Relaxed structures from a DFT study of the aqueous cleavage of the Si-Ge bond of SiH(SiH3)2-GeH3 (a cluster model of SiGe) by F⁻; 3 further explicit waters

They can include metastable forms and fragments. Learned potentials proposed many of the starting structures.

The reactants' complex (1 F, 1 Ge, 16 H, 3 O and 3 Si atoms, charge -1, singlet), relaxed in B3LYP-D4 in a continuum of water:
24
pbc="F F F"
Si 1.914 0.909 -0.94
Si 0.873 -0.809 0.269
Si 2.509 -2.341 0.959
Ge -0.73 -1.957 -1.086
F -1.96 2.301 0.567
O 0.215 2.883 1.836
O -3.117 0.115 1.351
O -2.072 1.899 -1.993
H 2.598 0.315 -2.12
H 2.94 1.59 -0.105
H 0.943 1.922 -1.422
H 0.197 -0.252 1.473
H 3.189 -2.919 -0.231
H 1.903 -3.455 1.736
H 3.538 -1.682 1.809
H -0.085 -2.387 -2.419
H -1.242 -3.224 -0.367
H -1.95 -1.067 -1.405
H 0.542 2.046 2.196
H -0.619 2.638 1.343
H -2.667 0.954 1.049
H -3.023 -0.492 0.603
H -1.881 0.954 -2.093
H -2.014 2.058 -1.009

The products' complex (1 F, 1 Ge, 16 H, 3 O and 3 Si atoms, charge -1, singlet), relaxed in B3LYP-D4 in a continuum of water:
24
pbc="F F F"
Si 1.643 1.743 -1.05
Si 0.843 -0.431 -0.643
Si -0.21 -0.869 1.417
Ge -2.211 2.705 0.453
F 2.477 -0.61 0.37
O 3.237 -2.976 1.299
O -2.042 -2.668 -1.632
O -0.621 -0.365 -1.68
H 0.669 2.626 -1.758
H 2.874 1.712 -1.896
H 2.021 2.445 0.209
H 1.356 -1.577 -1.438
H 0.05 -2.271 1.865
H 0.295 0.013 2.507
H -1.694 -0.707 1.385
H -3.265 2.478 1.551
H -0.829 2.273 0.972
H -2.574 1.864 -0.784
H 2.947 -2.097 0.951
H -2.468 -2.684 -0.762
H -1.536 -1.812 -1.646
H -2.171 4.193 0.066
H -1.235 0.355 -1.471
H 2.443 -3.342 1.717

An intermediate (1 F, 1 Ge, 16 H, 3 O and 3 Si atoms, charge -1, singlet), relaxed in B3LYP-D4 in a continuum of water:
24
pbc="F F F"
Si -1.869 -0.247 -1.939
Si -0.265 0.93 -0.709
Si 1.815 -0.078 -0.35
Ge 0.591 2.045 -2.82
F -0.954 0.195 0.963
O 0.504 -2.074 3.696
O -0.925 -2.463 1.285
O 0.295 0.721 3.277
H -2.695 0.688 -2.754
H -1.171 -1.152 -2.896
H -2.81 -1.084 -1.143
H -0.574 2.26 -0.118
H 2.234 -0.794 -1.588
H 2.85 0.961 -0.082
H 1.878 -1.055 0.773
H -0.396 3.097 -3.429
H 1.907 2.875 -2.647
H 0.925 1.136 -4.049
H 0.508 -1.093 3.648
H 0.006 -2.33 2.889
H -0.999 -1.491 1.133
H -1.837 -2.769 1.397
H 1.145 1.128 3.052
H -0.162 0.595 2.411

An intermediate (1 F, 1 Ge, 16 H, 3 O and 3 Si atoms, charge -1, singlet), relaxed in B3LYP-D4 in a continuum of water:
24
pbc="F F F"
Si -0.219 0.133 1.906
Si -1.148 -0.408 -0.179
Si -2.052 -2.566 -0.344
Ge 2.052 -1.968 -0.376
F -2.491 0.616 -0.296
O 2.482 1.246 -1.51
O 1.074 3.059 0.019
O -1.668 3.397 -0.238
H 1.222 0.476 1.8
H -0.355 -1.036 2.814
H -0.925 1.285 2.532
H -0.381 0.04 -1.363
H -1.672 -3.364 0.85
H -3.541 -2.53 -0.417
H -1.553 -3.261 -1.559
H 1.702 -3.36 -1.089
H 2.299 -2.632 1.061
H 0.472 -1.687 -0.028
H 2.458 0.306 -1.2
H 2.091 1.212 -2.397
H 1.366 2.927 0.933
H 1.557 2.375 -0.505
H -0.702 3.23 -0.149
H -2.068 2.512 -0.265

A reactant or product on its own (1 Ge, 10 H and 3 Si atoms, singlet), relaxed in B3LYP-D4 in a continuum of water:
14
pbc="F F F"
Si 1.627 1.515 -0.111
Si -0.474 0.474 -0.096
Si -0.843 -0.536 1.988
Ge -0.568 -1.183 -1.822
H 1.716 2.557 0.947
H 2.687 0.503 0.139
H 1.893 2.158 -1.426
H -1.531 1.496 -0.341
H -0.797 0.468 3.085
H -2.167 -1.211 2.024
H 0.21 -1.555 2.241
H 0.528 -2.243 -1.591
H -0.344 -0.548 -3.21
H -1.937 -1.895 -1.826
